Relaxed point defects in Ba2SnZrO6 (P4/mmm)

Each is one defect in a periodic cell, named by the atoms that it adds and removes. Nearby atoms may have rearranged, and its site needn't be the most stable one. Unless it was free, the lattice is the bulk crystal's, which may come from another functional.

Ba in place of one Sn atom (Ba21O60Sn9Zr10, charge -2), loosely relaxed in r2SCAN:
100
Lattice="-4.1761 -8.3522 0 -8.3522 4.1761 0 4.1761 0 -16.6229" pbc="T T T"
O -4.187 -6.322 -14.565
Sn -2.201 -6.249 -14.569
Ba -6.258 -2.079 -14.6
Sn -1.97 -2.104 -14.56
O 0.012 -2.025 -14.58
Sn 2.103 -1.969 -14.564
O -2.025 -0.01 -14.575
O 2.011 0.013 -14.575
Sn -2.103 1.977 -14.564
O -4.176 2.092 -14.552
O -0.277 -6.339 -14.549
O -6.199 -4.451 -14.534
O -2.077 -4.178 -14.549
O -3.892 -2.034 -14.507
O -6.327 0.284 -14.521
O -2.185 -6.259 -12.466
Ba -8.324 -4.157 -12.529
Ba -4.197 -4.153 -12.527
Ba 0.019 -4.199 -12.526
O -1.967 -2.089 -12.459
O 2.089 -1.977 -12.46
Ba -4.193 -0.011 -12.523
Ba 0 0 -12.481
O -2.097 1.981 -12.46
O -6.321 -2.134 -12.212
Zr -2.095 -6.259 -10.411
O -2.093 -4.176 -10.371
Zr -2.078 -2.094 -10.402
Zr -6.257 2.098 -10.402
O -4.176 2.086 -10.368
Zr -2.092 2.079 -10.399
O -4.188 -6.268 -10.339
O -6.268 -4.204 -10.287
O -8.38 -2.076 -10.277
Zr -6.264 -2.086 -10.294
O -4.154 -2.093 -10.321
O 0.015 -2.093 -10.329
O -6.254 0.021 -10.313
O -2.088 -0.015 -10.333
O 2.09 0.014 -10.334
O -2.125 -6.247 -8.296
Ba -8.353 -4.189 -8.307
Ba -4.179 -4.182 -8.307
Ba 0.001 -4.161 -8.307
O -2.065 -2.104 -8.288
Ba -4.165 0.005 -8.303
Ba -0.007 -0.006 -8.314
O -6.25 2.109 -8.288
O -2.106 2.059 -8.285
O -6.258 -2.099 -8.206
Zr -2.09 -6.265 -6.254
Zr -6.265 -6.268 -6.215
O -4.182 -6.266 -6.214
O -10.439 -4.176 -6.215
O -6.264 -4.183 -6.202
O -2.087 -4.175 -6.212
O -8.356 -2.091 -6.201
Zr -6.264 -2.089 -6.177
O -4.169 -2.088 -6.209
Zr -2.089 -2.089 -6.217
O 0.003 -2.087 -6.22
O -6.266 0 -6.213
O -2.089 -0.003 -6.222
Zr -6.264 2.086 -6.218
O -4.179 2.085 -6.218
O -2.1 -6.262 -4.184
O -6.304 -6.267 -4.131
Ba -8.344 -4.198 -4.122
Ba -4.185 -4.166 -4.121
O -6.218 -2.095 -4.107
O -2.076 -2.051 -4.131
Ba -8.341 0.015 -4.123
Ba -4.172 0.001 -4.114
Ba -0.016 -0.013 -4.128
O -6.272 2.047 -4.133
O -4.213 -6.261 -2.174
O -10.444 -4.214 -2.186
O -2.084 -4.142 -2.176
Sn -10.439 -2.089 -2.217
O -8.317 -2.092 -2.182
Sn -6.276 -6.26 -2.084
O -6.263 -4.179 -2.097
Sn -6.252 -2.096 -2.072
O -4.164 -2.091 -2.101
Sn -2.083 -2.077 -2.084
O -6.267 -0.011 -2.102
O -2.086 0.008 -2.107
O -8.352 2.084 -2.1
Sn -6.27 2.074 -2.086
O -4.187 2.087 -2.114
O -10.435 -2.098 -0.314
O -6.341 -6.247 -0.052
O -2.064 -2.027 -0.051
O -6.279 2.027 -0.052
Ba -12.508 -4.158 -0.023
Ba -8.371 -4.161 -0.022
Ba -4.159 -4.196 -0.022
O -6.207 -2.108 -0.043
Ba -8.368 -0.011 -0.022
Ba -4.176 0.001 -0.048

Ba in place of one Sn atom (Ba21O60Sn9Zr10, charge -1, atomic moments summing to 0.9 μB), loosely relaxed in r2SCAN:
100
Lattice="-4.1761 -8.3522 0 -8.3522 4.1761 0 4.1761 0 -16.6229" pbc="T T T"
O -4.188 -6.315 -14.567
Sn -2.2 -6.252 -14.564
O -0.267 -6.306 -14.553
Ba -6.258 -2.081 -14.586
Sn -1.971 -2.099 -14.561
O 0.015 -2.033 -14.588
Sn 2.102 -1.969 -14.564
O -2.032 -0.014 -14.578
O 2.024 0.018 -14.581
Sn -2.102 1.975 -14.563
O -4.176 2.094 -14.552
O -6.202 -4.447 -14.536
O -2.081 -4.178 -14.549
O -3.901 -2.057 -14.482
O -6.313 0.277 -14.519
O -2.179 -6.266 -12.471
Ba -8.346 -4.175 -12.52
Ba -4.182 -4.172 -12.522
Ba 0.002 -4.18 -12.522
O -1.963 -2.084 -12.466
O 2.087 -1.972 -12.466
Ba -4.179 0.004 -12.511
Ba -0.001 0 -12.479
O -2.1 1.983 -12.464
O -6.352 -2.136 -12.258
O -4.187 -6.266 -10.35
Zr -2.093 -6.261 -10.409
O -2.094 -4.176 -10.385
O -4.169 -2.094 -10.366
Zr -2.083 -2.093 -10.404
O -6.253 0.01 -10.355
Zr -6.26 2.096 -10.403
O -4.177 2.088 -10.379
Zr -2.091 2.081 -10.398
O -6.269 -4.191 -10.316
O -8.37 -2.077 -10.301
Zr -6.266 -2.086 -10.288
O 0.01 -2.094 -10.336
O -2.093 -0.012 -10.34
O 2.09 0.01 -10.338
O -2.118 -6.244 -8.302
Ba -8.363 -4.195 -8.307
Ba -4.168 -4.19 -8.308
Ba -0.009 -4.157 -8.307
O -2.08 -2.104 -8.294
Ba -4.16 0.014 -8.302
Ba -0.005 -0.004 -8.311
O -6.25 2.093 -8.292
O -2.106 2.068 -8.289
O -6.252 -2.082 -8.241
Zr -2.088 -6.266 -6.253
Zr -6.262 -6.267 -6.215
O -4.179 -6.264 -6.217
O -10.438 -4.178 -6.223
O -6.263 -4.178 -6.217
O -2.086 -4.175 -6.214
O -8.351 -2.092 -6.218
Zr -6.264 -2.089 -6.174
O -4.174 -2.089 -6.214
Zr -2.091 -2.089 -6.217
O 0.001 -2.088 -6.22
O -6.266 -0.003 -6.214
O -2.089 -0.002 -6.221
Zr -6.263 2.087 -6.218
O -4.177 2.086 -6.214
O -2.093 -6.264 -4.179
O -6.287 -6.262 -4.123
Ba -8.345 -4.198 -4.122
Ba -4.18 -4.168 -4.12
O -6.233 -2.099 -4.11
O -2.082 -2.065 -4.125
Ba -8.342 0.016 -4.123
Ba -4.17 0.003 -4.112
Ba -0.013 -0.012 -4.128
O -6.267 2.062 -4.126
O -10.442 -4.199 -2.159
O -2.082 -4.158 -2.15
Sn -10.434 -2.089 -2.204
O -8.33 -2.092 -2.159
Sn -6.271 -6.26 -2.079
O -4.193 -6.263 -2.147
O -6.262 -4.177 -2.089
Sn -6.255 -2.095 -2.068
O -4.167 -2.091 -2.091
Sn -2.084 -2.079 -2.081
O -6.27 -0.012 -2.1
O -2.081 0.009 -2.1
O -8.352 2.083 -2.096
Sn -6.269 2.074 -2.082
O -4.183 2.09 -2.101
O -10.435 -2.109 -0.267
O -6.326 -6.246 -0.045
Ba -12.518 -4.172 -0.02
Ba -8.358 -4.177 -0.012
Ba -4.169 -4.183 -0.011
O -6.226 -2.107 -0.037
O -2.062 -2.038 -0.046
Ba -8.356 0.002 -0.021
Ba -4.175 0.001 -0.046
O -6.282 2.029 -0.048

Zr in place of one O atom (Ba20O59Sn10Zr11, charge +2), loosely relaxed in r2SCAN:
100
Lattice="-4.1761 -8.3522 0 -8.3522 4.1761 0 4.1761 0 -16.6229" pbc="T T T"
Ba -3.515 -4.769 -16.62
Ba 0.045 -4.044 -16.617
O 2.072 -2.136 -16.621
Ba -4.137 0.168 -16.621
O -6.071 -4.288 -15.122
O -4.088 -2.273 -15.12
O -4.126 -6.38 -14.606
Sn -2.079 -2.099 -14.598
O 2.085 0.001 -14.61
Sn -2.064 2.048 -14.614
O -4.161 2.175 -14.579
O -1.998 -4.24 -14.529
O -0.005 -2.06 -14.462
Sn 2.079 -2.01 -14.496
O -2.19 -0.03 -14.474
Sn -2.062 -6.336 -14.426
Sn -6.506 -1.83 -14.434
O -6.264 0.169 -14.352
O -0.101 -6.305 -14.127
O -2.263 -2.122 -12.561
O -2.071 2.236 -12.579
Ba -4.192 -4.168 -12.533
O -6.106 -2.133 -12.523
O 2.102 -1.925 -12.461
Ba -0.051 0.014 -12.47
Ba -4.175 0.074 -12.455
O -2.268 -6.322 -12.43
Ba -8.383 -4.205 -12.386
Ba -0.096 -4.067 -12.393
O -8.382 -2.047 -10.45
O -6.32 0.032 -10.456
O -2.113 0.035 -10.479
O -4.218 -6.223 -10.362
Zr -2.129 -6.241 -10.374
O -6.315 -4.137 -10.394
O -2.127 -4.143 -10.421
Zr -2.151 -2.058 -10.41
Zr -6.296 -2.048 -10.384
O -0.049 -2.041 -10.44
Zr -6.301 2.123 -10.383
O -4.2 2.081 -10.398
Zr -2.102 2.129 -10.403
O -4.216 -2.043 -10.345
O 2.084 0.028 -10.285
O -6.281 -6.232 -8.339
O -2.138 -6.189 -8.287
Ba -8.385 -4.146 -8.301
Ba -4.218 -4.139 -8.318
Ba -0.044 -4.137 -8.305
O -2.11 -2.07 -8.334
O -6.311 -2.015 -8.305
Ba -4.212 0.034 -8.312
Ba -0.036 0.024 -8.319
O -6.328 2.054 -8.295
O -8.391 -2.045 -6.271
O -2.101 0.029 -6.308
O -4.221 2.135 -6.3
Zr -6.305 -6.244 -6.249
Zr -2.122 -6.227 -6.226
O -10.494 -4.145 -6.238
O -6.299 -4.141 -6.231
O -2.147 -4.142 -6.181
Zr -6.329 -2.052 -6.218
Zr -2.126 -2.054 -6.242
O -0.025 -2.097 -6.214
O -4.225 -2.046 -6.204
Zr -6.282 2.121 -6.222
O -4.209 -6.226 -6.147
O -6.284 0.032 -6.12
O -6.48 -6.3 -4.195
Ba -4.272 -4.058 -4.233
O -2.08 -1.948 -4.161
Ba -4.225 0.01 -4.153
Ba -0.036 -0.043 -4.239
Ba -8.358 0.068 -4.167
Ba -8.376 -4.17 -4.088
O -10.267 -2.129 -4.092
O -6.433 -2.134 -4.065
O -6.24 2.231 -4.048
O -4.288 -6.293 -2.55
Sn -6.242 -6.336 -2.2
O -2.089 -4.014 -2.246
O -4.18 -2.051 -2.157
Sn -10.706 -1.836 -2.189
O -6.375 -0.036 -2.151
O -6.175 -4.237 -2.09
Sn -2.097 -2.016 -2.124
Sn -6.253 -2.105 -2.024
O -2.077 -0.003 -2.032
Sn -6.239 2.044 -2.013
O -4.129 1.962 -2.007
O -8.336 2.167 -2.046
O -10.247 -4.293 -1.511
O -8.264 -2.277 -1.49
O -5.89 -6.356 -0.012
Zr -9.618 -2.947 -0.005
O -5.929 -2.131 0.001
Ba -4.153 -0.09 -0.001
Ba -0.157 -0.142 0.001
O -6.229 1.72 -0.001

Zr in place of one O atom (Ba20O59Sn10Zr11, charge +4), loosely relaxed in r2SCAN:
100
Lattice="-4.1761 -8.3522 0 -8.3522 4.1761 0 4.1761 0 -16.6229" pbc="T T T"
O -1.975 -6.274 -16.573
O -2.12 2.251 -16.577
O -6.255 0.172 -15.076
Sn -5.913 -1.72 -14.797
O -3.987 -2.12 -14.687
Sn 2.042 -2.06 -14.692
O -4.225 -6.152 -14.591
Sn -1.995 -2.07 -14.616
O 0.012 -2.078 -14.573
O -2.058 0.006 -14.616
Sn -2.158 -6.281 -14.533
O -1.99 -4.201 -14.539
O 1.974 -0.012 -14.488
O -4.216 2.046 -14.54
Sn -2.115 2.056 -14.529
O -0.098 -6.47 -14.102
O -6.451 -4.243 -14.076
Zr -7.118 -2.907 -12.774
O 1.964 -2.379 -12.555
O -2.3 -6.328 -12.481
Ba -3.974 -4.233 -12.531
Ba -0.133 -3.983 -12.51
O -2.099 -2.05 -12.51
Ba -4.061 -0.003 -12.468
Ba -0.091 -0.013 -12.511
O -2.127 1.877 -12.48
Ba -4.805 3.568 -12.4
O -6.328 -3.996 -11.076
O -8.151 -2.153 -11.07
O -4.238 -2.116 -10.465
Zr -2.132 -6.282 -10.417
O -2.013 -4.19 -10.424
O -0.039 -2.079 -10.381
O 2.038 -0.05 -10.356
O -4.226 2.042 -10.365
Zr -2.102 2.087 -10.413
O -4.175 -6.171 -10.332
Zr -2.096 -2.085 -10.346
O -6.326 -0.092 -10.332
O -2.108 0.038 -10.326
Zr -6.365 1.989 -10.238
Zr -6.204 -2.065 -10.102
O -1.912 -6.262 -8.362
O -6.292 -6.057 -8.359
O -2.122 -2.099 -8.314
O -6.311 2.047 -8.27
Ba -8.442 -4.252 -8.165
Ba -4.095 -4.223 -8.171
O -6.393 -2.294 -8.236
Ba -0.012 0.025 -8.236
Ba -4.102 0.078 -8.173
Ba -0.077 -4.134 -8.142
O -4.155 -6.261 -6.304
O -6.263 0 -6.265
O -2.079 0.033 -6.284
Zr -2.061 -6.264 -6.17
Zr -6.245 -6.217 -6.17
O -10.435 -4.175 -6.237
O -2.103 -4.163 -6.247
O -8.342 -2.071 -6.169
Zr -2.097 -2.056 -6.164
O -0.004 -2.085 -6.217
O -4.182 -2.05 -6.246
O -4.171 2.105 -6.247
O -6.227 -4.154 -6.127
Zr -6.259 -2.077 -6.078
Zr -6.274 2.083 -6.121
O -6.243 -6.246 -4.115
O -2.088 -6.215 -4.117
Ba -8.328 -4.161 -4.059
Ba -4.15 -4.16 -4.067
O -2.075 -2.075 -4.112
O -6.256 -2.026 -4.066
Ba -8.355 0.035 -4.06
Ba -4.15 0.044 -4.057
Ba 0.013 0.034 -4.075
O -6.227 2.089 -4.087
Sn -6.233 -6.246 -2.055
O -4.147 -6.222 -2.063
O -6.27 -4.162 -2.071
O -10.404 -4.137 -2.12
Sn -10.41 -2.056 -2.075
O -4.156 -2.076 -2.104
Sn -2.072 -2.037 -2.072
O -2.061 0.052 -2.135
O -8.323 2.139 -2.076
O -2.048 -4.143 -2.001
Sn -6.237 -2.05 -2.044
O -8.327 -2.034 -2.043
O -6.219 0.06 -2.034
O -4.146 2.121 -2.011
Sn -6.233 2.152 -2.04
Ba -8.283 -4.18 -0.057
Ba -4.221 -4.13 -0.113
O -2.085 -1.825 -0.069
Ba -8.212 0.144 -0.142
Ba -4.166 -8.313 0
O -10.454 -2.257 -0.021
O -6.169 -2.089 -0.03
Ba -4.16 0.05 -0.042

Zr in place of one O atom (Ba20O59Sn10Zr11, charge +6), loosely relaxed in r2SCAN:
100
Lattice="-4.1761 -8.3522 0 -8.3522 4.1761 0 4.1761 0 -16.6229" pbc="T T T"
O -2.169 -2.1 -16.613
Sn -2.07 -6.304 -14.604
O 0.005 -6.292 -14.615
O -6.248 -4.18 -14.559
O -2.087 -4.206 -14.556
Sn -6.273 -2.104 -14.634
Sn -2.096 -2.099 -14.607
O -0.001 -2.114 -14.568
Sn 2.089 -2.119 -14.619
O -6.256 -0.023 -14.574
O 2.089 -0.039 -14.55
Sn -2.08 2.077 -14.625
O -4.157 -6.288 -14.534
O -4.195 -2.099 -14.489
O -2.081 -0.012 -14.541
O -4.174 2.068 -14.548
Ba -8.369 -4.239 -12.699
Ba -4.111 -4.213 -12.715
Ba -0.007 -4.161 -12.704
Ba -4.122 0.019 -12.659
Ba 0.005 -0.029 -12.663
O -2.068 2.13 -12.569
O -1.955 -6.331 -12.493
O -2.058 -2.131 -12.546
O -6.404 -2.047 -12.515
O -6.252 2.012 -12.507
Zr -6.048 -2.172 -10.59
Zr -2.076 2.176 -10.574
Zr -2.254 -6.283 -10.461
O -4.166 -6.132 -10.488
O -1.831 -4.267 -10.478
Zr -1.948 -2.131 -10.538
O -1.897 -0.007 -10.549
Zr -6.208 2.077 -10.495
O -6.455 -4.122 -10.419
O -4.117 -2.231 -10.409
O 0.087 -2.141 -10.366
O -4.12 2.021 -10.428
O 2.233 -0.02 -10.323
O -6.092 -0.094 -10.191
O -6.922 -1.998 -8.569
Ba -3.355 0.173 -8.559
O -2.075 -6.258 -8.362
O -6.12 -6.193 -8.365
O -2.094 -2.068 -8.367
Ba -8.391 -4.281 -8.26
Ba -4.249 -4.193 -8.27
Ba 0.095 -0.011 -8.312
O -6.221 1.722 -8.274
Ba -0.514 -4.102 -8.222
Zr -5.943 -0.35 -8.065
O -4.689 -1.605 -6.944
O -10.524 -4.227 -6.328
O -6.216 -4.185 -6.287
O -2.326 -4.146 -6.26
O -6.746 -0.048 -6.283
O -4.244 2.001 -6.273
O -4.23 -6.359 -6.226
Zr -2.198 -6.287 -6.153
Zr -2.088 -2.04 -6.186
O -0.115 -2.045 -6.231
O -2.159 0 -6.241
Zr -6.28 -6.28 -6.139
O -8.465 -2.219 -6.109
Zr -6.313 2.137 -6.108
Zr -6.491 -2.257 -5.974
O -2.28 -2.099 -4.164
O -2.176 -6.298 -4.12
O -6.31 -6.248 -4.115
O -6.173 -2.115 -4.079
O -6.303 2.042 -4.12
Ba -4.191 -4.252 -3.959
Ba -8.453 -0.004 -3.999
Ba -4.203 0.017 -4.01
Ba -0.064 0.004 -4.014
Ba -8.443 -4.238 -3.949
O -8.376 -2.115 -2.153
O -4.213 -6.284 -2.068
O -10.482 -4.211 -2.101
O -6.313 -4.192 -2.073
O -2.129 -4.194 -2.098
Sn -10.471 -2.115 -2.051
Sn -2.145 -2.102 -2.056
O -6.319 -0.026 -2.101
O -2.134 -0.018 -2.123
O -8.409 2.068 -2.143
O -4.222 2.052 -2.092
Sn -6.303 -6.283 -2.035
Sn -6.294 -2.106 -2.003
O -4.22 -2.106 -2.024
Sn -6.317 2.053 -2.04
O -6.305 -6.309 -0.01
Ba -8.367 -4.205 -0.02
Ba -4.195 -4.201 -0.02
O -10.405 -2.108 -0.034
O -2.077 -2.098 -0.023
Ba -8.385 -0.014 -0.024
Ba -4.186 -0.019 -0.014
Ba -0.026 -0.024 -0.034
O -6.293 2.067 -0.017

Zr in place of one O atom (Ba20O59Sn10Zr11, charge -2), loosely relaxed in r2SCAN:
100
Lattice="-4.1761 -8.3522 0 -8.3522 4.1761 0 4.1761 0 -16.6229" pbc="T T T"
Ba -4.173 -4.191 -16.614
O -2.205 -2.078 -16.608
Ba -0.003 0.01 -16.615
O 0.016 -6.317 -14.751
Sn -2.029 -6.32 -14.576
O -2.028 -4.215 -14.556
Sn -6.246 -2.112 -14.626
Sn -2.055 -2.105 -14.571
O 0.041 -2.114 -14.637
Sn 2.119 -2.124 -14.573
O -6.21 -0.011 -14.645
O -2.077 -0.034 -14.617
Sn -2.05 2.049 -14.575
O -4.125 -6.322 -14.51
O -6.212 -4.214 -14.51
O 2.114 -0.047 -14.453
O -4.143 2.083 -14.53
O -4.15 -2.143 -14.433
Ba -8.301 -4.268 -12.577
Ba -4.018 -4.327 -12.616
Ba 0.022 -4.179 -12.613
O -6.552 -1.976 -12.644
Ba -4.085 -0.014 -12.622
O -1.821 -2.079 -12.531
Ba 0.084 -0.055 -12.528
O -2.032 1.856 -12.526
O -1.854 -6.313 -12.443
O -6.241 1.899 -12.446
O -6.096 -4.312 -10.852
O -4.015 -2.193 -10.932
Zr -6.034 -2.256 -10.703
Zr -2.021 -2.121 -10.481
Zr -2 2.041 -10.479
O -4.038 -6.364 -10.401
Zr -1.91 -6.353 -10.372
O -1.954 -4.255 -10.4
O 0.078 -2.195 -10.37
O -2.002 -0.059 -10.387
O 2.167 -0.109 -10.382
Zr -6.215 1.95 -10.379
O -4.112 2.034 -10.412
O -8.131 -2.232 -9.989
O -6.13 -0.202 -10.049
O -6.248 -6.23 -8.378
Ba -4.021 -4.341 -8.423
O -2.13 -2.088 -8.378
O -2.04 -6.271 -8.266
Ba -8.507 -4.327 -8.29
Ba -0.106 -4.056 -8.252
Ba -0.008 0.001 -8.311
Ba -4.038 0.141 -8.319
O -6.282 2.042 -8.259
Zr -6.177 -2.214 -8.198
O -6.387 -4.008 -6.569
O -4.367 -1.947 -6.596
O -4.259 -6.172 -6.271
O -10.52 -4.106 -6.268
Zr -2.256 -2.009 -6.261
O -2.163 0.1 -6.256
Zr -6.313 -6.121 -6.245
O -2.221 -4.101 -6.248
O -0.13 -1.986 -6.249
O -4.243 2.14 -6.22
Zr -2.165 -6.222 -6.147
Zr -6.359 2.157 -6.142
Zr -6.528 -1.842 -5.909
O -8.551 -1.951 -5.7
O -6.433 0.191 -5.715
O -6.286 -6.085 -4.176
O -2.302 -2.043 -4.186
O -2.375 -6.283 -4.095
Ba -4.221 0.085 -4.055
Ba -0.093 0.061 -4.101
O -6.324 2.379 -4.1
Ba -4.208 -4.162 -4.043
Ba -8.425 -4.142 -4.018
O -5.991 -2.261 -3.979
Ba -8.521 0.16 -4.009
O -8.387 -2.027 -2.192
O -2.117 0.048 -2.169
Sn -6.299 -6.227 -2.055
O -2.157 -4.134 -2.073
Sn -10.483 -2.066 -2.061
Sn -2.151 -2.032 -2.056
O -6.321 0.042 -2.139
Sn -6.302 2.137 -2.063
O -4.211 2.096 -2.105
O -8.406 2.15 -2.107
O -4.223 -6.237 -1.982
O -6.321 -4.167 -1.96
O -10.451 -4.134 -1.987
Sn -6.29 -2.064 -2.013
O -4.198 -2.027 -1.892
O -6.357 -6.348 -0.002
Ba -4.179 -4.172 -0.009
O -10.322 -2.078 -0.027
O -2.011 -2.01 -0.004
Ba -8.359 0.021 -0.022
Ba -0.006 -0.01 -0.02
O -6.262 2.081 -0.007

Zr in place of one O atom (Ba20O59Sn10Zr11, charge -4), loosely relaxed in r2SCAN:
100
Lattice="-4.1761 -8.3522 0 -8.3522 4.1761 0 4.1761 0 -16.6229" pbc="T T T"
O -2.076 -6.265 -16.613
Ba -8.346 -4.168 -16.62
Ba 0.006 -4.175 -16.621
O -4.179 -6.255 -14.583
O -6.264 -4.187 -14.575
O -2.073 -4.169 -14.553
O -4.161 -2.086 -14.603
Sn -2.083 -2.085 -14.558
Sn 2.099 -2.083 -14.565
O 2.096 0.003 -14.563
O -4.169 2.074 -14.554
Sn -2.086 2.082 -14.566
Sn -2.088 -6.258 -14.548
O 0.005 -6.264 -14.534
Sn -6.25 -2.089 -14.547
O 0.005 -2.079 -14.542
O -6.267 0.009 -14.542
O -2.074 -0.001 -14.544
O -2.147 -6.256 -12.505
Ba -4.18 -4.175 -12.51
Ba 0.021 -4.196 -12.519
Ba -8.319 -4.149 -12.523
O -6.171 -2.114 -12.5
O -2.148 -2.098 -12.485
O 2.103 -2.053 -12.509
Ba -4.199 -0.016 -12.516
Ba 0.034 0.016 -12.523
O -2.081 2.083 -12.512
O -8.333 -2.087 -10.669
O 0.006 -2.012 -10.455
O -6.243 0.035 -10.488
O -2.1 -0.006 -10.478
Zr -6.236 2.097 -10.459
Zr -2.026 2.068 -10.456
O -4.166 -6.311 -10.439
Zr -2.03 -6.261 -10.384
O -6.206 -4.225 -10.438
O -2.095 -4.14 -10.395
Zr -2.107 -2.07 -10.422
O 2.123 -0.011 -10.42
O -4.152 2.027 -10.439
Zr -6.289 -2.088 -10.335
O -4.179 -2.077 -10.246
O -2.285 -6.255 -8.31
Ba -8.208 -4.672 -8.308
Ba -4.151 -4.2 -8.311
Ba 0.045 -3.685 -8.313
Zr -8.282 -2.088 -8.312
O -2.044 -1.952 -8.312
Ba -4.163 -0.035 -8.312
Ba 0.045 0.067 -8.312
O -2.005 1.969 -8.312
O -6.241 2.094 -8.311
O -4.179 -2.077 -6.376
Zr -6.289 -2.089 -6.288
Zr -6.202 -6.287 -6.166
O -4.166 -6.311 -6.178
Zr -2.03 -6.265 -6.237
O -10.407 -4.189 -6.205
O -6.209 -4.227 -6.185
O -2.094 -4.142 -6.228
Zr -2.107 -2.072 -6.203
O 0.008 -2.017 -6.164
O -4.152 2.019 -6.189
Zr -6.237 2.094 -6.163
O -6.245 0.034 -6.13
O -2.095 -0.007 -6.145
O -8.333 -2.092 -5.956
O -6.269 -6.271 -4.109
O -2.138 -6.254 -4.115
Ba -8.319 -4.151 -4.098
Ba -4.178 -4.178 -4.113
O -6.174 -2.113 -4.124
O -2.15 -2.096 -4.14
Ba -8.334 -0.024 -4.106
Ba -4.198 -0.018 -4.107
Ba 0.034 0.018 -4.098
O -6.237 2.135 -4.113
Sn -6.262 -6.269 -2.052
O -6.264 -4.186 -2.057
O -2.073 -4.168 -2.072
Sn -10.439 -2.081 -2.071
O -8.346 -2.086 -2.079
Sn -6.248 -2.092 -2.077
Sn -2.082 -2.086 -2.071
O -6.268 0.007 -2.085
O -2.076 -0.002 -2.072
O -8.348 2.1 -2.098
Sn -6.257 2.092 -2.059
O -4.177 -6.257 -2.049
O -10.427 -4.174 -2.05
O -4.16 -2.089 -2.026
O -4.173 2.072 -2.047
Ba -8.344 -4.167 0
O -10.444 -2.072 0.001
O -6.252 -2.079 -0.006
O -2.065 -2.089 -0.003
Ba -8.348 -0.008 -0.006
Ba -4.172 -0.004 -0.001
O -6.282 2.071 -0.002

Zr in place of one O atom (Ba20O59Sn10Zr11, charge +3, atomic moments summing to 0.8 μB), loosely relaxed in r2SCAN:
100
Lattice="-4.1761 -8.3522 0 -8.3522 4.1761 0 4.1761 0 -16.6229" pbc="T T T"
O -1.812 -6.398 -16.612
Ba -3.555 -4.778 -16.557
Ba 0.047 -4.073 -16.577
O -1.833 -2.169 -16.595
O 2.066 -2.097 -16.618
Ba -0.008 -0.091 -16.602
Ba 3.984 -0.115 -16.619
O -2.024 1.833 -16.601
O -6.137 -4.123 -15.099
O -4.24 -2.195 -15.1
Sn -2.092 -2.095 -14.581
Sn -2.067 2.076 -14.593
O -4.157 2.167 -14.587
O -4.127 -6.346 -14.542
O -2.017 -4.236 -14.52
O 0.001 -2.099 -14.483
Sn 2.083 -2.066 -14.513
O -2.173 -0.024 -14.507
O 2.091 -0.026 -14.532
O -6.22 0.052 -14.533
Sn -2.017 -6.355 -14.441
O 0.01 -6.322 -14.393
Sn -6.347 -1.961 -14.381
O -2.276 -2.119 -12.567
O -2.085 2.253 -12.579
O -2.112 -6.303 -12.453
O -6.088 -2.171 -12.477
Ba -0.029 -0.002 -12.473
O -6.241 2.114 -12.487
Ba -8.39 -4.209 -12.387
Ba -4.149 -4.213 -12.446
Ba -0.067 -4.103 -12.409
Ba -4.156 0.082 -12.425
O -0.038 -2.062 -10.461
O -2.104 0.032 -10.489
Zr -2.101 -6.255 -10.375
O -4.193 -6.24 -10.417
O -6.293 -4.15 -10.373
O -2.11 -4.154 -10.427
O -8.362 -2.065 -10.427
Zr -2.137 -2.062 -10.402
O -6.302 0.014 -10.424
O 2.083 0.01 -10.356
Zr -6.294 2.099 -10.387
O -4.192 2.089 -10.416
Zr -2.093 2.125 -10.398
Zr -6.28 -2.065 -10.342
O -4.199 -2.053 -10.328
O -6.273 -6.242 -8.343
O -2.126 -6.22 -8.301
Ba -8.382 -4.158 -8.294
Ba -4.206 -4.145 -8.304
Ba -0.038 -4.134 -8.301
O -2.096 -2.062 -8.333
O -6.305 -2.032 -8.283
Ba -4.204 0.033 -8.301
Ba -0.032 0.019 -8.322
O -6.322 2.08 -8.298
O -2.108 0.031 -6.29
O -4.221 2.126 -6.284
Zr -6.307 -6.239 -6.248
O -4.211 -6.222 -6.171
Zr -2.125 -6.225 -6.243
O -10.487 -4.142 -6.221
O -6.303 -4.137 -6.222
O -2.141 -4.14 -6.202
O -0.027 -2.081 -6.204
O -8.394 -2.042 -6.246
Zr -6.332 -2.049 -6.205
O -4.228 -2.047 -6.194
Zr -2.127 -2.05 -6.234
Zr -6.284 2.129 -6.219
O -6.295 0.039 -6.134
O -6.455 -6.28 -4.193
Ba -4.296 -4.053 -4.247
O -2.097 -1.959 -4.155
Ba -4.235 0.016 -4.158
Ba -0.05 -0.019 -4.235
Ba -8.358 0.091 -4.179
Ba -8.39 -4.155 -4.117
O -10.323 -2.103 -4.121
O -6.431 -2.112 -4.052
O -6.251 2.223 -4.046
O -4.325 -6.286 -2.448
Sn -6.285 -6.318 -2.197
O -2.081 -3.986 -2.227
Sn -10.744 -1.773 -2.244
O -6.224 -4.224 -2.064
O -4.197 -2.06 -2.111
Sn -2.116 -1.997 -2.118
O -6.373 -0.028 -2.087
O -2.109 0.011 -2.061
Sn -6.254 -2.104 -2.016
Sn -6.252 2.048 -2.017
O -4.156 1.993 -2.009
O -8.342 2.188 -2.04
O -10.27 -4.262 -1.54
O -8.288 -2.246 -1.518
Zr -9.613 -2.946 -0.158
Ba -8.3 0.207 0.001
